Relaxed structures: Pnma LaAsTe(001) on I4/mmm K2HgO2(001)

4 cells of LaAsTe(001) on 9 of K2HgO2(001), with [120] along [010]; the film is strained by +3.6% and −2.2% in the plane and −0.6% along its normal. The learned potential PET-MAD placed the film on the substrate, for up to three pairs of terminations. DFT then relaxed up to 6 Å on each side of the interface, with the rest of the substrate held and the rest of the film rigid, and the same atoms of each slab alone.

The interface (40 As, 27 Hg, 54 K, 40 La, 54 O and 40 Te atoms), relaxed in r2SCAN+rVV10:
255
Lattice="11.5679 0 0 0 11.5679 0 0 0 60.48" pbc="T T F"
K 1.935 1.931 7.74
K 5.791 1.931 7.74
K 9.646 1.931 7.74
K 1.935 5.787 7.74
K 5.791 5.787 7.74
K 9.646 5.787 7.74
K 1.935 9.643 7.74
K 5.791 9.643 7.74
K 9.646 9.643 7.74
O 0.008 0.003 8.161
O 3.864 0.003 8.161
O 7.72 0.003 8.161
O 0.008 3.859 8.161
O 3.864 3.859 8.161
O 7.72 3.859 8.161
O 0.008 7.715 8.161
O 3.864 7.715 8.161
O 7.72 7.715 8.161
Hg 0.004 0.003 10.136
Hg 3.86 0.003 10.136
Hg 7.716 0.003 10.136
Hg 0.004 3.859 10.136
Hg 3.86 3.859 10.136
Hg 7.716 3.859 10.136
Hg 0.004 7.715 10.136
Hg 3.86 7.715 10.136
Hg 7.716 7.715 10.136
O 3.851 -0.001 12.107
O 7.707 -0.001 12.107
O 11.563 -0.001 12.107
O 3.851 3.855 12.107
O 7.707 3.855 12.107
O 11.563 3.855 12.107
O 3.851 7.711 12.107
O 7.707 7.711 12.107
O 11.563 7.711 12.107
K 1.928 1.928 12.492
K 5.784 1.928 12.492
K 9.64 1.928 12.492
K 1.928 5.784 12.492
K 5.784 5.784 12.492
K 9.64 5.784 12.492
K 1.928 9.64 12.492
K 5.784 9.64 12.492
K 9.64 9.64 12.492
K 0 0 14.731
K 3.856 0 14.731
K 7.712 0 14.731
K 0 3.856 14.731
K 3.856 3.856 14.731
K 7.712 3.856 14.731
K 0 7.712 14.731
K 3.856 7.712 14.731
K 7.712 7.712 14.731
O 1.928 1.928 15.122
O 5.784 1.928 15.122
O 9.64 1.928 15.122
O 1.928 5.784 15.122
O 5.784 5.784 15.122
O 9.64 5.784 15.122
O 1.928 9.64 15.122
O 5.784 9.64 15.122
O 9.64 9.64 15.122
Hg 1.928 1.928 17.109
Hg 5.784 1.928 17.109
Hg 9.64 1.928 17.109
Hg 1.928 5.784 17.109
Hg 5.784 5.784 17.109
Hg 9.64 5.784 17.109
Hg 1.928 9.64 17.109
Hg 5.784 9.64 17.109
Hg 9.64 9.64 17.109
O 1.928 1.928 19.095
O 5.784 1.928 19.095
O 9.64 1.928 19.095
O 1.928 5.784 19.095
O 5.784 5.784 19.095
O 9.64 5.784 19.095
O 1.928 9.64 19.095
O 5.784 9.64 19.095
O 9.64 9.64 19.095
K 0 0 19.486
K 3.856 0 19.486
K 7.712 0 19.486
K 0 3.856 19.486
K 3.856 3.856 19.486
K 7.712 3.856 19.486
K 0 7.712 19.486
K 3.856 7.712 19.486
K 7.712 7.712 19.486
K 1.928 1.928 21.725
K 5.784 1.928 21.725
K 9.64 1.928 21.725
K 1.928 5.784 21.725
K 5.784 5.784 21.725
K 9.64 5.784 21.725
K 1.928 9.64 21.725
K 5.784 9.64 21.725
K 9.64 9.64 21.725
O 7.669 0.052 21.877
O 3.821 3.85 21.879
O 7.786 7.706 21.89
O 11.509 11.437 21.891
O 3.847 7.735 22.207
O 11.475 3.853 22.451
O 3.757 0.017 22.685
O 7.709 3.921 22.667
O 0.159 7.67 23.091
Hg 0.317 0.309 23.759
Hg 4.083 3.709 23.809
Hg 7.649 7.51 23.832
Hg 7.721 11.439 23.83
Hg 3.577 7.885 24.16
Hg 11.179 4.353 24.358
Hg 7.917 3.678 24.624
Hg 3.872 11.52 24.664
Hg 0.293 7.727 25.074
O 0.819 1.02 25.485
O 4.325 3.638 25.727
O 7.392 7.317 25.737
O 7.795 11.217 25.749
K 2.223 5.401 25.854
K 5.886 9.382 26.049
O 3.354 7.941 26.142
K 9.887 1.28 26.229
O 11.064 5.048 26.246
K 6.011 1.751 26.386
O 8.057 3.3 26.623
K 5.341 5.799 26.679
O 4.151 11.431 26.696
K 9.24 9.01 26.797
K 2.502 2.261 26.931
K 1.452 10.743 26.942
O 0.536 7.701 27.115
K 8.333 5.793 27.338
La 11.337 5.602 28.525
La 2.488 8.142 28.496
Te 11.411 2.402 28.913
Te 2.862 5.094 28.932
Te 8.323 11.217 28.914
La 8.28 2.733 28.976
Te 5.684 8.138 28.983
La 5.147 11.262 28.963
As 6.133 4.795 29.948
As 9.169 7.633 29.931
As 0.358 10.409 29.928
As 3.208 1.834 30.031
As 5.638 2.342 30.792
As 8.66 5.274 30.767
As 0.012 8.005 30.771
As 2.715 10.879 30.797
Te 0.306 4.796 31.93
Te 3.201 7.682 31.922
La 9.379 10.187 31.931
La 0.667 1.523 31.966
Te 9.014 1.867 32.039
La 3.56 4.427 32.027
La 6.475 7.315 31.992
Te 6.12 10.554 32.026
La 6.466 1.524 33.936
La 9.358 4.416 33.936
La 0.682 7.308 33.936
La 3.574 10.2 33.936
Te 3.214 1.882 33.975
Te 6.106 4.774 33.975
Te 8.998 7.666 33.975
Te 0.322 10.559 33.975
As 11.438 2.381 35.105
As 2.763 5.273 35.105
As 5.654 8.165 35.105
As 8.546 11.057 35.105
As 9.045 1.799 35.956
As 0.369 4.691 35.956
As 3.261 7.583 35.956
As 6.153 10.475 35.956
Te 5.69 2.3 37.089
La 2.443 2.661 37.132
Te 8.582 5.192 37.089
La 5.335 5.553 37.132
Te 11.474 8.084 37.089
La 8.227 8.445 37.132
Te 2.798 10.976 37.089
La 11.119 11.337 37.132
Te 11.475 2.302 39.121
La 8.226 2.66 39.077
Te 2.799 5.194 39.121
La 11.117 5.551 39.077
Te 5.691 8.086 39.121
La 2.441 8.443 39.077
Te 8.583 10.978 39.121
La 5.333 11.335 39.077
As 3.26 1.801 40.256
As 6.152 4.693 40.256
As 9.044 7.585 40.256
As 0.368 10.477 40.256
As 5.649 2.379 41.107
As 8.541 5.271 41.107
As 11.433 8.163 41.107
As 2.757 11.055 41.107
Te 8.997 1.886 42.235
Te 0.321 4.778 42.235
Te 3.213 7.669 42.235
Te 6.105 10.562 42.235
La 0.678 1.524 42.278
La 3.57 4.416 42.278
La 6.462 7.308 42.278
La 9.354 10.2 42.278
La 6.466 1.524 44.229
La 9.358 4.416 44.229
La 0.682 7.308 44.229
La 3.574 10.2 44.229
Te 3.214 1.882 44.268
Te 6.106 4.774 44.268
Te 8.998 7.666 44.268
Te 0.322 10.559 44.268
As 11.438 2.381 45.398
As 2.763 5.273 45.398
As 5.654 8.165 45.398
As 8.546 11.057 45.398
As 9.045 1.799 46.249
As 0.369 4.691 46.249
As 3.261 7.583 46.249
As 6.153 10.475 46.249
Te 5.69 2.3 47.383
La 2.443 2.661 47.425
Te 8.582 5.192 47.383
La 5.335 5.553 47.425
Te 11.474 8.084 47.383
La 8.227 8.445 47.425
Te 2.798 10.976 47.383
La 11.119 11.337 47.425
Te 11.365 2.406 49.217
Te 2.689 5.298 49.217
Te 5.581 8.19 49.217
Te 8.473 11.082 49.217
La 8.174 2.705 49.492
La 11.066 5.597 49.492
La 2.39 8.489 49.492
La 5.282 11.381 49.492
As 3.261 1.835 50.584
As 6.153 4.727 50.584
As 9.045 7.619 50.584
As 0.369 10.511 50.584
As 5.579 2.412 51.542
As 8.471 5.304 51.542
As 11.363 8.196 51.542
As 2.687 11.087 51.542
La 0.506 1.693 52.127
La 3.398 4.585 52.127
La 6.29 7.477 52.127
La 9.182 10.369 52.127
Te 9.056 1.817 52.727
Te 0.38 4.709 52.727
Te 3.272 7.601 52.727
Te 6.164 10.493 52.727

The strained slab of Pnma LaAsTe(001) alone (40 As, 40 La and 40 Te atoms), relaxed in r2SCAN+rVV10:
120
Lattice="11.5679 0 0 0 11.5679 0 0 0 38.4" pbc="T T F"
Te 11.49 2.3 7.231
Te 2.814 5.192 7.231
Te 5.706 8.084 7.231
Te 8.598 10.976 7.231
La 8.433 2.465 7.712
La 11.325 5.357 7.712
La 2.649 8.249 7.712
La 5.541 11.141 7.712
As 3.324 1.79 8.333
As 6.216 4.682 8.333
As 9.108 7.574 8.333
As 0.432 10.465 8.333
As 5.689 2.316 9.32
As 8.581 5.208 9.32
As 11.473 8.1 9.32
As 2.797 10.992 9.32
La 0.751 1.472 10.412
La 3.643 4.364 10.412
La 6.535 7.256 10.412
La 9.427 10.147 10.412
Te 9.123 1.776 10.639
Te 0.448 4.668 10.639
Te 3.339 7.56 10.638
Te 6.232 10.452 10.639
La 6.48 1.524 12.46
Te 3.228 1.883 12.499
La 9.372 4.416 12.46
Te 6.12 4.775 12.499
La 0.696 7.308 12.46
Te 9.012 7.667 12.499
La 3.588 10.2 12.46
Te 0.336 10.559 12.499
As 11.453 2.381 13.629
As 2.777 5.273 13.629
As 5.669 8.165 13.629
As 8.561 11.057 13.629
As 9.059 1.799 14.48
As 0.383 4.691 14.48
As 3.275 7.583 14.48
As 6.167 10.475 14.48
Te 5.704 2.3 15.614
Te 8.596 5.192 15.614
Te 11.488 8.084 15.614
Te 2.812 10.976 15.614
La 2.457 2.661 15.656
La 5.349 5.553 15.656
La 8.241 8.445 15.656
La 11.133 11.337 15.656
Te 11.489 2.302 17.646
La 8.24 2.66 17.601
Te 2.813 5.194 17.646
La 11.132 5.552 17.601
Te 5.705 8.086 17.646
La 2.456 8.444 17.601
Te 8.597 10.978 17.646
La 5.348 11.336 17.601
As 3.274 1.801 18.78
As 6.166 4.693 18.78
As 9.058 7.585 18.78
As 0.382 10.477 18.78
As 5.663 2.379 19.631
As 8.555 5.271 19.631
As 11.447 8.163 19.631
As 2.771 11.055 19.631
La 0.692 1.524 20.802
Te 9.011 1.886 20.759
La 3.584 4.416 20.802
Te 0.335 4.778 20.759
La 6.476 7.308 20.802
Te 3.227 7.67 20.759
La 9.368 10.2 20.802
Te 6.119 10.562 20.759
La 6.48 1.524 22.753
Te 3.228 1.883 22.792
La 9.372 4.416 22.753
Te 6.12 4.775 22.792
La 0.696 7.308 22.753
Te 9.012 7.667 22.792
La 3.588 10.2 22.753
Te 0.336 10.559 22.792
As 11.453 2.381 23.923
As 2.777 5.273 23.923
As 5.669 8.165 23.923
As 8.561 11.057 23.923
As 9.059 1.799 24.774
As 0.383 4.691 24.774
As 3.275 7.583 24.774
As 6.167 10.475 24.774
Te 5.704 2.3 25.907
La 2.457 2.661 25.95
Te 8.596 5.192 25.907
La 5.349 5.553 25.95
Te 11.488 8.084 25.907
La 8.241 8.445 25.95
Te 2.812 10.976 25.907
La 11.133 11.337 25.95
Te 11.379 2.406 27.741
Te 2.703 5.298 27.741
Te 5.595 8.19 27.741
Te 8.487 11.082 27.741
La 8.188 2.705 28.016
La 11.08 5.597 28.016
La 2.404 8.489 28.016
La 5.296 11.381 28.016
As 3.275 1.836 29.108
As 6.167 4.728 29.108
As 9.059 7.619 29.108
As 0.383 10.511 29.108
As 5.593 2.412 30.066
As 8.485 5.304 30.066
As 11.377 8.196 30.066
As 2.701 11.088 30.066
La 0.52 1.693 30.651
La 3.412 4.585 30.651
La 6.304 7.477 30.651
La 9.196 10.369 30.651
Te 9.07 1.817 31.252
Te 0.394 4.709 31.252
Te 3.286 7.601 31.252
Te 6.178 10.493 31.252
